Relaxed structures: P4/mmm TiAl(001) on Ia-3 Y2O3(110)

19 cells of TiAl(001) on 2 of Y2O3(110), with [130] along [1-1-1]; the film is strained by +3.9% and +1.9% in the plane and −3.0% along its normal. The learned potential PET-MAD placed the film on the substrate, for up to three pairs of terminations. DFT then relaxed up to 6 Å on each side of the interface, with the rest of the substrate held and the rest of the film rigid, and the same atoms of each slab alone.

The interface (57 Al, 120 O, 57 Ti and 80 Y atoms), relaxed in r2SCAN+rVV10:
314
Lattice="9.167 0 0 3.0557 17.2855 0 0 0 43.2" pbc="T T F"
O 0.858 4.26 7.193
O 6.97 12.902 7.193
O 3.828 2.338 7.256
O 9.94 10.981 7.256
Y 4.315 0.217 7.382
O 6.652 5.924 7.412
Y 10.426 8.86 7.382
O 3.596 14.566 7.412
O 2.449 6.985 7.454
O 8.56 15.627 7.454
Y 1.542 2.227 7.561
Y 4.61 6.529 7.588
Y 7.653 10.87 7.561
Y 10.722 15.171 7.588
Y 7.928 4.171 7.736
Y 4.872 12.814 7.736
O 2.268 0.02 7.8
O 8.508 1.963 7.764
O 8.379 8.663 7.8
O 5.452 10.606 7.764
Y 1.724 5.346 8.902
Y 7.836 13.989 8.902
O 5.252 7.834 9.137
O 11.364 16.477 9.137
O 5.252 0.819 9.201
O 4.039 5.229 9.179
Y 7.452 7.266 9.212
O 2.197 9.462 9.201
O 10.151 13.872 9.179
Y 4.396 15.909 9.212
Y 4.409 2.998 9.292
Y 10.521 11.641 9.292
O 6.603 3.384 9.434
O 8.701 5.402 9.436
O 3.547 12.027 9.434
O 5.646 14.044 9.436
Y 7.477 1.26 9.54
O 2.087 3.108 9.479
Y 4.421 9.903 9.54
O 8.198 11.751 9.479
O 8.435 8.544 10.849
O 5.38 17.187 10.849
O 2.057 6.441 10.924
O 8.169 15.084 10.924
Y 4.379 6.633 10.969
Y 10.491 15.276 10.969
O 8.705 2.312 11.116
O 5.65 10.955 11.116
Y 4.58 0.002 11.202
Y 7.652 4.332 11.188
Y 10.691 8.645 11.202
Y 4.597 12.975 11.188
O 6.586 6.342 11.25
O 3.531 14.985 11.25
Y 1.736 2.026 11.419
O 4.054 2.213 11.42
Y 7.847 10.668 11.419
O 10.165 10.855 11.42
O 6.852 0.077 11.512
O 3.796 8.72 11.512
Y 7.838 7.422 12.809
Y 4.782 16.065 12.809
O 6.584 3.242 12.888
O 4.05 5.587 12.897
O 3.529 11.884 12.888
O 10.161 14.229 12.897
O 8.694 5.26 12.97
O 5.638 13.903 12.97
Y 7.838 1.361 13.052
O 2.061 3.468 13.135
Y 1.726 5.683 13.052
Y 4.782 10.004 13.052
O 8.173 12.111 13.135
Y 7.838 14.325 13.052
O 0.862 0.806 13.216
O 10.028 7.841 13.208
O 6.973 9.449 13.216
O 6.973 16.484 13.208
Y 4.385 3.381 13.295
Y 10.496 12.024 13.295
O 3.917 8.638 14.604
O 10.028 17.281 14.604
Y 7.441 4.462 14.68
O 6.838 6.713 14.685
Y 4.385 13.105 14.68
O 3.783 15.356 14.685
O 3.783 1.839 14.842
O 9.894 10.482 14.842
Y 1.528 2.161 14.923
Y 4.583 6.482 14.923
Y 7.639 10.803 14.923
Y 10.695 15.125 14.923
O 8.44 2.482 15.005
O 5.385 11.125 15.005
O 5.25 4.326 15.243
O 2.329 6.251 15.161
Y 1.726 8.502 15.167
O 11.361 12.969 15.243
O 8.44 14.893 15.161
Y 7.838 17.145 15.167
Y 7.838 0.94 16.551
O 2.194 3.515 16.631
O 8.306 5.123 16.639
Y 4.782 9.583 16.551
O 8.306 12.158 16.631
O 5.25 13.766 16.639
O 0.994 0.853 16.712
O 7.106 9.496 16.712
Y 4.385 2.96 16.794
Y 7.441 7.282 16.794
Y 10.496 11.603 16.794
Y 4.385 15.924 16.794
O 5.117 7.377 16.95
O 9.64 7.704 16.877
O 11.228 16.02 16.95
O 6.584 16.347 16.877
O 5.638 1.08 16.958
Y 1.329 5.542 17.038
O 2.583 9.722 16.958
Y 7.441 14.185 17.038
O 5.385 4.231 18.346
O 2.329 12.874 18.346
O 8.173 2.119 18.428
Y 1.329 2.301 18.422
O 5.117 10.761 18.428
Y 7.441 10.944 18.422
O 2.583 6.624 18.584
O 8.694 15.267 18.584
Y 4.583 0 18.666
O 3.529 2.018 18.747
Y 7.639 4.321 18.666
Y 1.528 8.643 18.666
O 9.64 10.661 18.747
Y 4.583 12.964 18.666
Y 4.782 6.342 18.909
O 7.106 6.524 18.904
Y 10.894 14.984 18.909
O 4.05 15.167 18.904
O 9.894 4.412 18.985
O 6.838 13.055 18.985
Y 4.785 3.103 20.295
Y 10.887 11.728 20.285
O 0.971 1.284 20.407
O 9.654 7.533 20.37
O 7.109 9.888 20.38
O 6.581 16.211 20.386
O 5.615 0.94 20.457
Y 7.824 1.357 20.518
Y 1.767 5.655 20.531
O 2.574 9.574 20.452
Y 4.767 9.997 20.484
Y 7.842 14.332 20.488
O 5.151 7.787 20.645
O 6.984 3.539 20.727
O 3.905 12.177 20.673
O 10.001 13.727 20.687
O 11.198 16.398 20.658
O 3.973 5.142 20.761
Y 7.455 7.68 20.767
Y 4.359 16.379 20.753
O 7.004 12.911 22.048
O 3.689 2.32 22.092
O 9.814 10.992 22.134
Y 4.338 0.124 22.189
O 0.83 4.359 22.159
Y 10.489 8.728 22.162
O 3.743 14.808 22.279
O 6.905 6.15 22.426
O 2.425 6.833 22.384
Y 7.584 10.736 22.436
Y 10.689 14.983 22.437
O 8.492 15.487 22.405
Y 4.649 6.606 22.516
O 5.348 10.628 22.52
O 8.435 1.97 22.583
Y 1.491 2.118 22.599
Y 4.787 12.885 22.631
O 8.305 8.642 22.666
O 5.208 17.27 22.681
Y 7.834 4.138 22.759
Y 7.819 13.961 23.829
Y 1.761 5.38 23.939
Y 4.463 3.157 23.994
Y 7.33 0.958 24.123
O 2.238 9.436 24.114
Y 7.649 7.305 24.247
Y 10.447 11.496 24.174
O 3.408 12.114 24.218
Y 4.289 15.968 24.202
O 11.162 16.201 24.224
O 4.014 5.338 24.279
O 5.441 7.989 24.26
Y 4.359 9.958 24.277
O 5.699 14.238 24.264
O 5.118 0.855 24.433
O 9.892 13.633 24.366
O 2.216 3.201 24.521
O 6.556 3.371 24.527
O 8.037 11.494 24.728
O 8.765 5.124 24.831
Ti 1.834 8.836 25.922
Ti 6.524 11.504 26.077
Ti 3.709 12.575 26.128
Ti 7.78 17.026 26.071
Ti 7.016 4.745 26.241
Ti 3.935 5.616 26.243
Ti 6.159 14.29 26.226
Ti 10.711 15.823 26.21
Ti 5.355 8.242 26.31
Ti 5.855 2.18 26.431
Ti 2.815 2.943 26.404
Ti 9.418 3.755 26.369
Ti 8.618 10.197 26.414
Ti 9.286 13.17 26.355
Ti 9.99 6.442 26.538
Ti 1.992 0.26 26.796
Ti 8.558 1.153 26.775
Ti 7.668 7.614 27.211
Ti 4.058 15.051 27.21
Al 4.086 10.312 27.969
Al 10.604 11.205 28.011
Al 3.09 7.524 28.151
Al 8.671 14.952 28.246
Al 6.553 0.261 28.335
Al 4.835 3.909 28.277
Al 2.108 4.798 28.332
Al 5.652 6.437 28.327
Al 11.203 13.856 28.254
Al 3.969 1.222 28.356
Al 7.566 3.046 28.413
Al 9.762 8.592 28.375
Al 6.72 9.699 28.352
Al 7.763 12.188 28.364
Al 5.15 12.9 28.378
Al 1.155 2.173 28.499
Al 8.53 5.497 28.473
Al 6.19 15.873 28.488
Al 3.112 16.82 28.641
Ti 4.974 8.497 30.148
Ti 1.219 6.675 30.237
Ti 2.316 9.423 30.249
Ti 8.691 10.279 30.24
Ti 3.163 12.104 30.165
Ti 9.589 12.995 30.246
Ti 2.086 0.303 30.325
Ti 5.719 2.142 30.32
Ti 3.028 3.037 30.34
Ti 6.665 4.833 30.336
Ti 3.925 5.741 30.287
Ti 7.651 7.576 30.267
Ti 5.909 11.244 30.345
Ti 6.888 13.97 30.335
Ti 4.122 14.802 30.302
Ti 10.536 15.707 30.331
Ti 8.407 1.256 30.37
Ti 9.447 3.923 30.393
Ti 7.908 16.692 30.377
Al 6.63 0.296 32.269
Al 3.896 1.206 32.269
Al 1.161 2.116 32.269
Al 7.595 3.026 32.269
Al 4.86 3.935 32.269
Al 2.126 4.845 32.269
Al 8.559 5.755 32.269
Al 5.825 6.665 32.269
Al 3.091 7.574 32.269
Al 9.524 8.484 32.269
Al 6.79 9.394 32.269
Al 4.056 10.304 32.269
Al 10.489 11.213 32.269
Al 7.755 12.123 32.269
Al 5.021 13.033 32.269
Al 11.454 13.943 32.269
Al 8.72 14.852 32.269
Al 5.986 15.762 32.269
Al 3.252 16.672 32.269
Ti 2.046 0.296 34.237
Ti 8.479 1.205 34.237
Ti 5.745 2.115 34.237
Ti 3.011 3.025 34.237
Ti 9.444 3.935 34.237
Ti 6.71 4.845 34.237
Ti 3.976 5.754 34.237
Ti 1.242 6.664 34.237
Ti 7.675 7.574 34.237
Ti 4.941 8.483 34.237
Ti 2.207 9.393 34.237
Ti 8.64 10.303 34.237
Ti 5.906 11.213 34.237
Ti 3.172 12.123 34.237
Ti 9.605 13.032 34.237
Ti 6.871 13.942 34.237
Ti 4.137 14.852 34.237
Ti 10.57 15.762 34.237
Ti 7.836 16.671 34.237
Al 6.629 0.297 36.067
Al 3.895 1.207 36.067
Al 1.161 2.117 36.067
Al 7.594 3.026 36.067
Al 4.86 3.936 36.067
Al 2.126 4.846 36.067
Al 8.559 5.756 36.067
Al 5.825 6.666 36.067
Al 3.091 7.575 36.067
Al 9.524 8.485 36.067
Al 6.789 9.395 36.067
Al 4.055 10.305 36.067
Al 10.488 11.214 36.067
Al 7.754 12.124 36.067
Al 5.02 13.034 36.067
Al 11.453 13.944 36.067
Al 8.719 14.854 36.067
Al 5.985 15.763 36.067
Al 3.251 16.673 36.067

The strained slab of P4/mmm TiAl(001) alone (57 Al and 57 Ti atoms), relaxed in r2SCAN+rVV10:
114
Lattice="9.167 0 0 3.0557 17.2855 0 0 0 23.04" pbc="T T F"
Ti 2.018 0.232 6.665
Ti 8.451 1.142 6.665
Ti 5.717 2.052 6.665
Ti 2.984 2.961 6.665
Ti 9.416 3.871 6.665
Ti 6.681 4.781 6.665
Ti 3.949 5.69 6.665
Ti 1.214 6.6 6.665
Ti 7.645 7.511 6.665
Ti 4.915 8.42 6.666
Ti 2.179 9.33 6.665
Ti 8.61 10.24 6.665
Ti 5.879 11.148 6.665
Ti 3.144 12.059 6.665
Ti 9.576 12.97 6.665
Ti 6.844 13.879 6.665
Ti 4.109 14.789 6.665
Ti 10.541 15.698 6.665
Ti 7.808 16.608 6.665
Al 6.602 0.232 8.541
Al 3.868 1.142 8.542
Al 1.134 2.052 8.541
Al 7.567 2.962 8.541
Al 4.832 3.871 8.542
Al 2.099 4.781 8.541
Al 8.531 5.691 8.541
Al 5.797 6.6 8.542
Al 3.064 7.51 8.541
Al 9.496 8.42 8.541
Al 6.763 9.33 8.543
Al 4.029 10.239 8.541
Al 10.461 11.149 8.541
Al 7.727 12.06 8.542
Al 4.994 12.969 8.541
Al 11.426 13.879 8.541
Al 8.692 14.789 8.542
Al 5.958 15.698 8.541
Al 3.224 16.608 8.541
Ti 2.018 0.232 10.531
Ti 8.451 1.142 10.53
Ti 5.717 2.052 10.531
Ti 2.983 2.961 10.53
Ti 9.416 3.871 10.53
Ti 6.682 4.781 10.531
Ti 3.948 5.691 10.531
Ti 1.214 6.601 10.53
Ti 7.647 7.51 10.531
Ti 4.913 8.42 10.531
Ti 2.179 9.33 10.53
Ti 8.612 10.24 10.531
Ti 5.878 11.149 10.531
Ti 3.144 12.059 10.53
Ti 9.577 12.969 10.53
Ti 6.843 13.879 10.53
Ti 4.109 14.788 10.53
Ti 10.542 15.698 10.53
Ti 7.808 16.608 10.531
Al 6.602 0.232 12.492
Al 3.868 1.142 12.492
Al 1.134 2.052 12.492
Al 7.567 2.962 12.492
Al 4.832 3.871 12.492
Al 2.099 4.781 12.492
Al 8.531 5.691 12.492
Al 5.797 6.601 12.492
Al 3.064 7.51 12.492
Al 9.496 8.42 12.492
Al 6.762 9.33 12.492
Al 4.028 10.24 12.492
Al 10.461 11.149 12.492
Al 7.727 12.059 12.492
Al 4.993 12.969 12.492
Al 11.426 13.879 12.492
Al 8.692 14.788 12.492
Al 5.958 15.698 12.492
Al 3.224 16.608 12.492
Ti 2.018 0.232 14.46
Ti 8.451 1.141 14.46
Ti 5.717 2.051 14.46
Ti 2.983 2.961 14.46
Ti 9.416 3.871 14.46
Ti 6.682 4.78 14.46
Ti 3.948 5.69 14.46
Ti 1.214 6.6 14.46
Ti 7.647 7.51 14.46
Ti 4.913 8.419 14.46
Ti 2.179 9.329 14.46
Ti 8.612 10.239 14.46
Ti 5.878 11.149 14.46
Ti 3.144 12.059 14.46
Ti 9.577 12.968 14.46
Ti 6.843 13.878 14.46
Ti 4.109 14.788 14.46
Ti 10.542 15.698 14.46
Ti 7.808 16.607 14.46
Al 6.601 0.233 16.29
Al 3.867 1.143 16.29
Al 1.133 2.053 16.29
Al 7.566 2.962 16.29
Al 4.832 3.872 16.29
Al 2.098 4.782 16.29
Al 8.531 5.692 16.29
Al 5.797 6.602 16.29
Al 3.063 7.511 16.29
Al 9.496 8.421 16.29
Al 6.762 9.331 16.29
Al 4.027 10.241 16.29
Al 10.461 11.15 16.29
Al 7.726 12.06 16.29
Al 4.992 12.97 16.29
Al 11.425 13.88 16.29
Al 8.691 14.79 16.29
Al 5.957 15.699 16.29
Al 3.223 16.609 16.29

The interface (57 Al, 120 O, 57 Ti and 80 Y atoms), relaxed in r2SCAN+rVV10:
314
Lattice="9.167 0 0 3.0557 17.2855 0 0 0 43.2" pbc="T T F"
O 3.828 2.338 7.238
O 0.858 4.26 7.175
O 9.94 10.981 7.238
O 6.97 12.902 7.175
Y 4.315 0.217 7.364
O 6.652 5.924 7.394
O 2.449 6.985 7.436
Y 10.426 8.86 7.364
O 3.596 14.566 7.394
O 8.56 15.627 7.436
Y 1.542 2.227 7.543
Y 7.653 10.87 7.543
Y 4.61 6.529 7.57
Y 10.722 15.171 7.57
O 8.508 1.963 7.746
Y 7.928 4.171 7.718
O 5.452 10.606 7.746
Y 4.872 12.814 7.718
O 2.268 0.02 7.782
O 8.379 8.663 7.782
Y 1.724 5.346 8.884
Y 7.836 13.989 8.884
O 5.252 7.834 9.119
O 11.364 16.477 9.119
O 5.252 0.819 9.184
O 4.039 5.229 9.161
Y 7.452 7.266 9.194
O 2.197 9.462 9.184
O 10.151 13.872 9.161
Y 4.396 15.909 9.194
Y 4.409 2.998 9.274
Y 10.521 11.641 9.274
O 6.603 3.384 9.416
O 8.701 5.402 9.418
O 3.547 12.027 9.416
O 5.646 14.044 9.418
Y 7.477 1.26 9.522
O 2.087 3.108 9.461
Y 4.421 9.903 9.522
O 8.198 11.751 9.461
O 8.435 8.544 10.831
O 5.38 17.187 10.831
O 2.057 6.441 10.906
O 8.169 15.084 10.906
Y 4.379 6.633 10.951
Y 10.491 15.276 10.951
O 8.705 2.312 11.098
O 5.65 10.955 11.098
Y 4.58 0.002 11.184
Y 7.652 4.332 11.17
O 6.586 6.342 11.232
Y 10.691 8.645 11.184
Y 4.597 12.975 11.17
O 3.531 14.985 11.232
Y 1.736 2.026 11.401
O 4.054 2.213 11.402
Y 7.847 10.668 11.401
O 10.165 10.855 11.402
O 6.852 0.077 11.494
O 3.796 8.72 11.494
Y 7.838 7.422 12.791
Y 4.782 16.065 12.791
O 6.584 3.242 12.87
O 4.05 5.587 12.879
O 3.529 11.884 12.87
O 10.161 14.229 12.879
Y 7.838 1.361 13.034
O 8.694 5.26 12.952
Y 1.726 5.683 13.034
Y 4.782 10.004 13.034
O 5.638 13.903 12.952
Y 7.838 14.325 13.034
O 2.061 3.468 13.117
O 8.173 12.111 13.117
O 0.862 0.806 13.198
O 10.028 7.841 13.19
O 6.973 9.449 13.198
O 6.973 16.484 13.19
Y 4.385 3.381 13.277
Y 10.496 12.024 13.277
O 3.917 8.638 14.586
O 10.028 17.281 14.586
Y 7.441 4.462 14.662
O 6.838 6.713 14.667
Y 4.385 13.105 14.662
O 3.783 15.356 14.667
O 3.783 1.839 14.824
O 9.894 10.482 14.824
Y 1.528 2.161 14.905
Y 4.583 6.482 14.905
Y 7.639 10.803 14.905
Y 10.695 15.125 14.905
O 8.44 2.482 14.987
O 5.385 11.125 14.987
O 2.329 6.251 15.143
Y 1.726 8.502 15.149
O 8.44 14.893 15.143
Y 7.838 17.145 15.149
O 5.25 4.326 15.225
O 11.361 12.969 15.225
Y 7.838 0.94 16.533
Y 4.782 9.583 16.533
O 2.194 3.515 16.613
O 8.306 5.123 16.621
O 8.306 12.158 16.613
O 5.25 13.766 16.621
O 0.994 0.853 16.694
O 7.106 9.496 16.694
Y 4.385 2.96 16.776
Y 7.441 7.282 16.776
Y 10.496 11.603 16.776
Y 4.385 15.924 16.776
O 5.638 1.08 16.94
O 5.117 7.377 16.932
O 9.64 7.704 16.859
O 2.583 9.722 16.94
O 11.228 16.02 16.932
O 6.584 16.347 16.859
Y 1.329 5.542 17.02
Y 7.441 14.185 17.02
O 5.385 4.231 18.328
O 2.329 12.874 18.328
O 8.173 2.119 18.41
Y 1.329 2.301 18.404
O 5.117 10.761 18.41
Y 7.441 10.944 18.404
Y 4.583 0 18.648
Y 7.639 4.321 18.648
O 2.583 6.624 18.566
Y 1.528 8.643 18.648
Y 4.583 12.964 18.648
O 8.694 15.267 18.566
O 3.529 2.018 18.729
O 9.64 10.661 18.729
Y 4.782 6.342 18.891
O 7.106 6.524 18.886
Y 10.894 14.984 18.891
O 4.05 15.167 18.886
O 9.894 4.412 18.967
O 6.838 13.055 18.967
Y 4.798 3.102 20.258
Y 10.889 11.743 20.269
O 1.001 1.233 20.356
O 9.626 7.539 20.363
O 7.087 9.951 20.401
O 6.605 16.221 20.363
O 5.654 0.953 20.45
Y 7.844 1.366 20.492
Y 1.748 5.68 20.503
O 2.551 9.562 20.456
Y 4.758 10 20.488
Y 7.839 14.318 20.508
O 11.241 16.433 20.531
O 5.099 7.772 20.637
O 6.971 3.612 20.697
O 3.934 5.127 20.727
Y 7.411 7.747 20.735
O 3.909 12.135 20.689
O 10.029 13.758 20.688
Y 4.392 16.323 20.733
O 3.767 2.355 22.077
O 0.918 4.296 22.089
O 9.834 11.017 22.133
O 6.939 12.993 22.122
Y 4.417 0.131 22.198
Y 10.442 8.737 22.157
O 3.831 14.695 22.286
Y 1.525 2.069 22.408
O 6.827 6.273 22.376
Y 10.718 15.179 22.385
O 8.494 15.494 22.38
O 8.434 2.143 22.497
Y 4.566 6.464 22.477
O 2.349 6.79 22.459
Y 7.575 10.824 22.53
O 5.333 10.523 22.598
Y 7.865 4.314 22.658
O 8.261 8.689 22.654
O 5.312 17.235 22.663
Y 4.762 12.738 22.752
O 11.613 16.776 23.525
Y 1.754 5.152 23.911
Y 7.812 14.105 23.971
Y 4.46 3.017 24.075
Y 10.425 11.681 24.121
Y 4.404 15.888 24.088
Y 7.535 1.253 24.201
Y 7.414 7.471 24.21
Y 4.137 9.674 24.189
O 5.347 0.995 24.285
O 6.581 3.698 24.347
O 3.903 5.15 24.298
O 1.876 9.341 24.263
O 10.116 14.133 24.331
O 2.248 2.771 24.408
O 5.126 7.715 24.365
O 3.39 11.816 24.393
O 8.974 5.905 24.467
O 8.309 11.989 24.485
O 5.64 13.771 24.552
Al 1.644 8.809 26.058
Al 10.131 14.757 26.131
Al 5.214 1.091 26.248
Al 2.355 2.291 26.211
Al 6.439 4.027 26.244
Al 3.709 5.095 26.21
Al 9.543 5.927 26.334
Al 4.727 7.66 26.291
Al 3.139 11.63 26.354
Al 8.61 12.15 26.351
Al 6.042 13.321 26.358
Al 7.134 15.934 26.38
Al 8.944 3.033 26.533
Al 8.049 9.488 26.502
Al 5.619 10.484 26.548
Al 8.188 0.336 26.774
Al 3.607 14.251 26.782
Al 4.594 16.876 26.794
Al 7.158 6.79 27.021
Ti 4.377 3.123 27.936
Ti 2.591 6.881 27.922
Ti 1.701 4.155 28.095
Ti 3.555 9.535 28.089
Ti 10.047 10.528 28.081
Ti 8.145 14.068 28.136
Ti 10.862 13.155 28.188
Ti 9.162 16.711 28.198
Ti 3.476 0.498 28.324
Ti 7.045 2.194 28.284
Ti 5.221 5.799 28.26
Ti 9.167 7.799 28.272
Ti 8.087 4.853 28.39
Ti 7.246 11.359 28.439
Ti 4.571 12.306 28.417
Ti 0.754 1.427 28.494
Ti 6.247 8.679 28.488
Ti 5.51 15.037 28.494
Ti 11.867 15.888 28.554
Al 3.455 4.992 30.234
Al 9.975 5.923 30.231
Al 7.199 6.783 30.241
Al 4.375 7.695 30.243
Al 1.763 8.649 30.229
Al 2.653 11.345 30.25
Al 7.949 0.465 30.308
Al 5.254 1.361 30.272
Al 2.595 2.334 30.272
Al 8.96 3.179 30.314
Al 6.171 4.046 30.262
Al 8.217 9.54 30.281
Al 5.359 10.453 30.321
Al 9.129 12.268 30.269
Al 6.404 13.19 30.329
Al 3.613 14.055 30.331
Al 10.001 14.946 30.292
Al 7.378 15.912 30.298
Al 4.637 16.856 30.333
Ti 3.404 0.444 32.223
Ti 0.67 1.353 32.223
Ti 7.103 2.263 32.223
Ti 4.369 3.173 32.223
Ti 1.635 4.083 32.223
Ti 8.068 4.992 32.223
Ti 5.333 5.902 32.223
Ti 2.599 6.812 32.223
Ti 9.033 7.722 32.223
Ti 6.299 8.632 32.223
Ti 3.564 9.541 32.223
Ti 9.998 10.451 32.223
Ti 7.263 11.361 32.223
Ti 4.529 12.271 32.223
Ti 10.962 13.18 32.223
Ti 8.228 14.09 32.223
Ti 5.494 15 32.223
Ti 11.927 15.91 32.223
Ti 9.193 16.819 32.223
Al 7.987 0.446 34.183
Al 5.253 1.356 34.183
Al 2.519 2.266 34.183
Al 8.952 3.176 34.183
Al 6.218 4.085 34.183
Al 3.483 4.995 34.183
Al 9.917 5.905 34.183
Al 7.182 6.815 34.183
Al 4.449 7.724 34.183
Al 1.714 8.634 34.183
Al 8.147 9.544 34.183
Al 5.413 10.454 34.183
Al 2.679 11.363 34.183
Al 9.112 12.273 34.183
Al 6.378 13.183 34.183
Al 3.644 14.093 34.183
Al 10.077 15.002 34.183
Al 7.343 15.912 34.183
Al 4.609 16.822 34.183
Ti 3.401 0.443 36.031
Ti 0.667 1.353 36.031
Ti 7.1 2.263 36.031
Ti 4.366 3.172 36.031
Ti 1.631 4.082 36.031
Ti 8.065 4.992 36.031
Ti 5.331 5.902 36.031
Ti 2.597 6.812 36.031
Ti 9.03 7.721 36.031
Ti 6.295 8.631 36.031
Ti 3.561 9.541 36.031
Ti 9.994 10.451 36.031
Ti 7.26 11.36 36.031
Ti 4.526 12.27 36.031
Ti 10.959 13.18 36.031
Ti 8.225 14.09 36.031
Ti 5.491 14.999 36.031
Ti 11.924 15.909 36.031
Ti 9.19 16.819 36.031

The strained slab of P4/mmm TiAl(001) alone (57 Al and 57 Ti atoms), relaxed in r2SCAN+rVV10:
114
Lattice="9.167 0 0 3.0557 17.2855 0 0 0 23.04" pbc="T T F"
Al 7.986 0.429 6.676
Al 5.252 1.339 6.676
Al 2.518 2.248 6.676
Al 8.951 3.158 6.676
Al 6.217 4.068 6.676
Al 3.483 4.978 6.676
Al 9.916 5.887 6.676
Al 7.182 6.797 6.676
Al 4.448 7.707 6.676
Al 1.714 8.617 6.676
Al 8.147 9.526 6.676
Al 5.413 10.436 6.676
Al 2.679 11.346 6.676
Al 9.112 12.256 6.676
Al 6.378 13.165 6.676
Al 3.644 14.075 6.676
Al 10.077 14.985 6.676
Al 7.343 15.895 6.676
Al 4.609 16.805 6.676
Ti 3.403 0.429 8.494
Ti 0.669 1.339 8.494
Ti 7.102 2.248 8.494
Ti 4.368 3.158 8.494
Ti 1.634 4.068 8.494
Ti 8.067 4.978 8.494
Ti 5.333 5.887 8.494
Ti 2.599 6.797 8.494
Ti 9.032 7.707 8.494
Ti 6.298 8.617 8.494
Ti 3.564 9.527 8.494
Ti 9.997 10.436 8.494
Ti 7.263 11.346 8.494
Ti 4.529 12.256 8.494
Ti 10.962 13.165 8.494
Ti 8.228 14.075 8.494
Ti 5.494 14.985 8.494
Ti 11.927 15.895 8.494
Ti 9.193 16.805 8.494
Al 7.987 0.429 10.515
Al 5.252 1.338 10.515
Al 2.518 2.248 10.515
Al 8.951 3.158 10.515
Al 6.217 4.068 10.515
Al 3.483 4.978 10.515
Al 9.916 5.887 10.515
Al 7.182 6.797 10.515
Al 4.448 7.707 10.515
Al 1.714 8.617 10.515
Al 8.147 9.526 10.515
Al 5.413 10.436 10.515
Al 2.679 11.346 10.515
Al 9.112 12.256 10.515
Al 6.378 13.165 10.515
Al 3.644 14.075 10.515
Al 10.077 14.985 10.515
Al 7.343 15.895 10.515
Al 4.609 16.804 10.515
Ti 3.403 0.429 12.48
Ti 0.669 1.339 12.48
Ti 7.102 2.248 12.48
Ti 4.368 3.158 12.48
Ti 1.634 4.068 12.48
Ti 8.067 4.978 12.48
Ti 5.333 5.887 12.48
Ti 2.599 6.797 12.48
Ti 9.032 7.707 12.48
Ti 6.298 8.617 12.48
Ti 3.564 9.526 12.48
Ti 9.997 10.436 12.48
Ti 7.263 11.346 12.48
Ti 4.529 12.256 12.48
Ti 10.962 13.165 12.48
Ti 8.228 14.075 12.48
Ti 5.494 14.985 12.48
Ti 11.927 15.895 12.48
Ti 9.193 16.804 12.48
Al 7.986 0.431 14.439
Al 5.252 1.341 14.439
Al 2.518 2.251 14.439
Al 8.951 3.161 14.439
Al 6.217 4.07 14.439
Al 3.483 4.98 14.439
Al 9.916 5.89 14.439
Al 7.182 6.8 14.439
Al 4.448 7.709 14.439
Al 1.714 8.619 14.439
Al 8.147 9.529 14.439
Al 5.413 10.439 14.439
Al 2.679 11.348 14.439
Al 9.112 12.258 14.439
Al 6.378 13.168 14.439
Al 3.644 14.078 14.439
Al 10.077 14.988 14.439
Al 7.343 15.897 14.439
Al 4.609 16.807 14.439
Ti 3.4 0.428 16.288
Ti 0.666 1.338 16.288
Ti 7.099 2.248 16.288
Ti 4.365 3.158 16.288
Ti 1.631 4.067 16.288
Ti 8.064 4.977 16.288
Ti 5.33 5.887 16.288
Ti 2.596 6.797 16.288
Ti 9.029 7.706 16.288
Ti 6.295 8.616 16.288
Ti 3.561 9.526 16.288
Ti 9.994 10.436 16.288
Ti 7.26 11.345 16.288
Ti 4.526 12.255 16.288
Ti 10.959 13.165 16.288
Ti 8.225 14.075 16.288
Ti 5.491 14.984 16.288
Ti 11.924 15.894 16.288
Ti 9.19 16.804 16.288
